Relaxed structures: Fm-3m Cs2ZrCl6(100) on 4H SiC(11-20)

2 cells of Cs2ZrCl6(100) on 2 of SiC(11-20), with [010] along [0001]; the film is strained by +3.2% and −2.5% in the plane and +0.2% along its normal. The learned potential PET-MAD placed the film on the substrate, for up to three pairs of terminations. DFT then relaxed up to 6 Å on each side of the interface, with the rest of the substrate held and the rest of the film rigid, and the same atoms of each slab alone.

The interface (96 C, 48 Cl, 16 Cs, 96 Si and 8 Zr atoms), relaxed in r2SCAN+rVV10:
264
Lattice="0 10.0628 0 -10.6485 0 0 0 0 53.76" pbc="T T F"
C -8.004 1.851 7.063
C -2.679 1.851 7.063
C -9.747 4.351 7.145
C -4.423 4.351 7.145
C -7.97 6.88 7.067
C -2.646 6.88 7.067
C -6.23 9.383 7.146
C -0.906 9.383 7.146
Si -7.798 0.123 7.305
Si -2.474 0.123 7.305
Si -9.568 2.62 7.332
Si -4.244 2.62 7.332
Si -8.181 5.153 7.308
Si -2.856 5.153 7.308
Si -6.407 7.652 7.334
Si -1.083 7.652 7.334
C -5.346 1.866 8.601
C -0.022 1.866 8.601
Si -7.104 2.509 8.554
Si -1.78 2.509 8.554
C -7.098 4.388 8.599
C -1.774 4.388 8.599
Si -5.347 5.022 8.58
Si -0.023 5.022 8.58
C -10.628 6.898 8.601
C -5.304 6.898 8.601
Si -8.872 7.544 8.555
Si -3.547 7.544 8.555
C -8.879 9.423 8.598
C -3.555 9.423 8.598
Si -10.631 10.053 8.582
Si -5.307 10.053 8.582
C -7.984 1.886 10.139
C -2.659 1.886 10.139
C -7.991 6.919 10.138
C -2.666 6.919 10.138
Si -9.764 2.518 10.169
Si -4.44 2.518 10.169
C -9.777 4.41 10.151
C -4.453 4.41 10.151
Si -8 5.029 10.166
Si -2.675 5.029 10.166
Si -6.21 7.549 10.17
Si -0.886 7.549 10.17
C -6.199 9.441 10.154
C -0.874 9.441 10.154
Si -7.976 10.06 10.166
Si -2.652 10.06 10.166
C -5.327 1.882 11.69
C -0.003 1.882 11.69
Si -7.102 2.513 11.683
Si -1.778 2.513 11.683
C -7.101 4.406 11.687
C -1.777 4.406 11.687
Si -5.327 5.027 11.689
Si -0.003 5.027 11.689
C -10.647 6.913 11.69
C -5.323 6.913 11.69
Si -8.872 7.545 11.684
Si -3.548 7.545 11.684
C -8.872 9.437 11.687
C -3.548 9.437 11.687
Si -10.646 10.059 11.69
Si -5.322 10.059 11.69
C -7.986 1.884 13.224
C -2.662 1.884 13.224
Si -9.761 2.515 13.224
Si -4.437 2.515 13.224
C -9.761 4.407 13.224
C -4.437 4.407 13.224
Si -7.986 5.03 13.224
Si -2.662 5.03 13.224
C -7.986 6.916 13.224
C -2.662 6.916 13.224
Si -6.212 7.546 13.224
Si -0.887 7.546 13.224
C -6.212 9.438 13.224
C -0.887 9.438 13.224
Si -7.986 10.062 13.224
Si -2.662 10.062 13.224
C -5.324 1.884 14.761
C 0 1.884 14.761
Si -7.099 2.515 14.761
Si -1.775 2.515 14.761
C -7.099 4.407 14.761
C -1.775 4.407 14.761
Si -5.324 5.03 14.761
Si 0 5.03 14.761
C -5.324 6.916 14.761
C 0 6.916 14.761
Si -8.874 7.546 14.761
Si -3.549 7.546 14.761
C -8.874 9.438 14.761
C -3.549 9.438 14.761
Si -5.324 10.062 14.761
Si 0 10.062 14.761
C -7.986 1.884 16.298
C -2.662 1.884 16.298
Si -9.761 2.515 16.298
Si -4.437 2.515 16.298
C -9.761 4.407 16.298
C -4.437 4.407 16.298
Si -7.986 5.03 16.298
Si -2.662 5.03 16.298
C -7.986 6.916 16.298
C -2.662 6.916 16.298
Si -6.212 7.546 16.298
Si -0.887 7.546 16.298
C -6.212 9.438 16.298
C -0.887 9.438 16.298
Si -7.986 10.062 16.298
Si -2.662 10.062 16.298
C -5.324 1.884 17.835
C 0 1.884 17.835
Si -7.099 2.515 17.835
Si -1.775 2.515 17.835
C -7.099 4.407 17.835
C -1.775 4.407 17.835
Si -5.324 5.03 17.835
Si 0 5.03 17.835
C -5.324 6.916 17.835
C 0 6.916 17.835
Si -8.874 7.546 17.835
Si -3.549 7.546 17.835
C -8.874 9.438 17.835
C -3.549 9.438 17.835
Si -5.324 10.062 17.835
Si 0 10.062 17.835
C -7.989 1.88 19.364
C -2.664 1.883 19.372
Si -9.766 2.509 19.378
Si -4.438 2.516 19.38
C -9.762 4.405 19.372
C -4.439 4.407 19.385
Si -7.983 5.029 19.37
Si -2.667 5.027 19.373
C -7.985 6.913 19.37
C -2.658 6.913 19.37
Si -6.207 7.54 19.382
Si -0.885 7.547 19.381
C -6.209 9.436 19.376
C -0.884 9.438 19.386
Si -7.988 10.056 19.372
Si -2.658 10.059 19.373
Si -5.309 0.003 20.902
C -10.647 1.884 20.915
C -5.308 1.893 20.924
Si -7.092 2.517 20.879
Si -1.774 2.517 20.9
C -7.105 4.408 20.896
C -1.795 4.409 20.911
Si -5.327 5.028 20.936
Si -0.018 5.036 20.892
C -5.327 6.917 20.921
C -0.013 6.924 20.928
Si -8.879 7.547 20.896
Si -3.549 7.549 20.893
C -8.867 9.436 20.902
C -3.528 9.443 20.91
Si -10.642 10.059 20.933
C -8.012 1.852 22.424
C -9.742 4.381 22.436
C -7.974 6.892 22.448
C -2.664 1.867 22.475
Si -9.768 2.499 22.492
Si -4.427 2.514 22.529
C -4.442 4.398 22.526
Si -7.989 5.013 22.465
Si -2.681 5.015 22.495
C -2.647 6.895 22.465
Si -6.214 7.525 22.511
Si -0.882 7.545 22.531
C -6.228 9.41 22.454
C -0.88 9.429 22.526
Si -7.983 10.036 22.473
Si -2.642 10.049 22.495
Si -6.893 2.626 23.642
Si -1.554 2.615 23.749
Si -0.137 5.132 23.74
Si -3.807 7.655 23.678
Si -5.172 0.099 23.763
Si -9.033 7.649 23.752
Si -10.509 0.081 23.95
C -7.099 4.338 23.906
C -1.722 4.356 23.938
C -8.878 9.387 23.935
C -3.593 9.373 23.92
C -5.35 1.833 23.992
C -10.616 1.871 24.014
Si -5.471 5.103 23.97
C -10.617 6.869 24.019
C -5.358 6.889 24.021
Cl -4.677 4.353 25.989
Cl -0.633 9.627 26.117
Cs -2.268 6.656 26.439
Cs -8.44 1.98 26.466
Cl -7.78 4.735 28.299
Cl -5.54 2.088 28.523
Cl -5.207 6.96 28.457
Zr -5.348 4.533 28.556
Cl -8.418 9.503 28.581
Cl -0.213 1.936 28.767
Cl -2.895 4.383 28.849
Cl -0.086 7.089 28.813
Cl -2.662 9.46 28.78
Zr -0.227 9.547 28.771
Cl -5.542 4.541 31.003
Cs -8.083 7.014 31.142
Cs -8.099 2.014 31.181
Cs -2.864 1.96 31.247
Cl -0.135 9.567 31.194
Cl -0.119 4.49 31.319
Cs -2.817 6.983 31.269
Cl -5.481 9.523 31.309
Cl -5.479 1.924 33.787
Cl -0.123 2.028 33.786
Cl -8.304 4.508 33.787
Cl -2.63 4.476 33.788
Zr -0.143 4.491 33.787
Cl -0.154 6.955 33.787
Cl -5.447 7.06 33.786
Cl -7.954 9.507 33.788
Zr -5.467 9.523 33.787
Cl -2.98 9.539 33.787
Cl -0.142 4.492 36.262
Cl -5.466 9.524 36.262
Cs -8.129 1.977 36.368
Cs -2.805 1.977 36.372
Cs -8.129 7.008 36.372
Cs -2.805 7.008 36.368
Cl -5.466 4.493 36.48
Cl -0.142 9.524 36.48
Cl -0.154 1.924 38.955
Cl -5.447 2.028 38.954
Cl -7.954 4.476 38.956
Zr -5.467 4.491 38.955
Cl -2.98 4.508 38.955
Cl -5.479 6.955 38.955
Cl -0.123 7.06 38.954
Cl -8.304 9.539 38.955
Cl -2.63 9.507 38.956
Zr -0.143 9.523 38.955
Cl -5.47 4.487 41.43
Cl -0.145 9.518 41.43
Cs -2.805 1.977 41.531
Cs -8.129 7.008 41.531
Cs -8.127 1.977 41.586
Cs -2.803 7.008 41.586
Cl -0.14 4.493 41.712
Cl -5.464 9.524 41.712
Cl -5.4 1.923 44.168
Cl -0.213 2.024 44.162
Cl -8.317 4.43 44.169
Cl -2.617 4.544 44.166
Zr -0.141 4.49 44.185
Cl -0.076 6.955 44.168
Cl -5.538 7.056 44.162
Zr -5.465 9.521 44.185
Cl -2.992 9.461 44.169
Cl -7.942 9.576 44.166
Cs -2.804 1.973 46.431
Cs -8.129 7.005 46.431
Cl -0.145 4.487 46.679
Cl -5.469 9.518 46.679

The strained slab of Fm-3m Cs2ZrCl6(100) alone (48 Cl, 16 Cs and 8 Zr atoms), relaxed in r2SCAN+rVV10:
72
Lattice="0 10.0628 0 -10.6485 0 0 0 0 34.56" pbc="T T F"
Cl -5.461 4.499 6.973
Cl -0.138 9.534 6.969
Cs -8.119 1.988 7.221
Cs -2.795 7.015 7.222
Cl -0.063 1.937 9.481
Cl -5.529 2.035 9.492
Cl -2.983 4.436 9.484
Zr -5.455 4.5 9.467
Cl -7.931 4.558 9.49
Cl -5.387 6.965 9.486
Cl -0.203 7.071 9.488
Cl -8.307 9.472 9.478
Zr -0.131 9.535 9.462
Cl -2.606 9.59 9.485
Cl -5.452 4.504 11.94
Cl -0.13 9.539 11.936
Cs -8.116 1.987 12.119
Cs -2.793 1.989 12.066
Cs -8.116 7.018 12.065
Cs -2.794 7.02 12.119
Cl -0.135 4.498 12.225
Cl -5.459 9.53 12.225
Cl -5.467 1.934 14.699
Cl -0.112 2.038 14.699
Cl -8.293 4.518 14.7
Cl -2.619 4.486 14.7
Zr -0.132 4.502 14.699
Cl -0.143 6.965 14.699
Cl -5.436 7.07 14.699
Cl -7.943 9.517 14.7
Zr -5.456 9.533 14.699
Cl -2.969 9.549 14.7
Cl -0.131 4.502 17.174
Cl -5.455 9.534 17.174
Cs -8.118 1.987 17.281
Cs -2.793 1.987 17.284
Cs -8.118 7.019 17.284
Cs -2.794 7.018 17.281
Cl -5.455 4.503 17.392
Cl -0.131 9.534 17.392
Cl -0.143 1.934 19.867
Cl -5.436 2.038 19.866
Cl -7.943 4.486 19.868
Zr -5.456 4.502 19.867
Cl -2.969 4.518 19.867
Cl -5.467 6.965 19.867
Cl -0.112 7.07 19.866
Cl -8.293 9.549 19.867
Cl -2.619 9.517 19.868
Zr -0.132 9.533 19.867
Cl -5.459 4.497 22.342
Cl -0.134 9.528 22.342
Cs -2.793 1.987 22.443
Cs -8.118 7.018 22.443
Cs -8.116 1.987 22.498
Cs -2.792 7.018 22.498
Cl -0.129 4.503 22.624
Cl -5.453 9.534 22.624
Cl -5.389 1.933 25.08
Cl -0.202 2.034 25.074
Cl -8.305 4.44 25.081
Zr -0.13 4.5 25.097
Cl -2.606 4.554 25.078
Cl -0.065 6.965 25.08
Cl -5.527 7.066 25.074
Zr -5.454 9.531 25.097
Cl -2.981 9.471 25.081
Cl -7.931 9.586 25.078
Cs -2.793 1.983 27.343
Cs -8.118 7.015 27.343
Cl -0.134 4.497 27.591
Cl -5.458 9.529 27.591
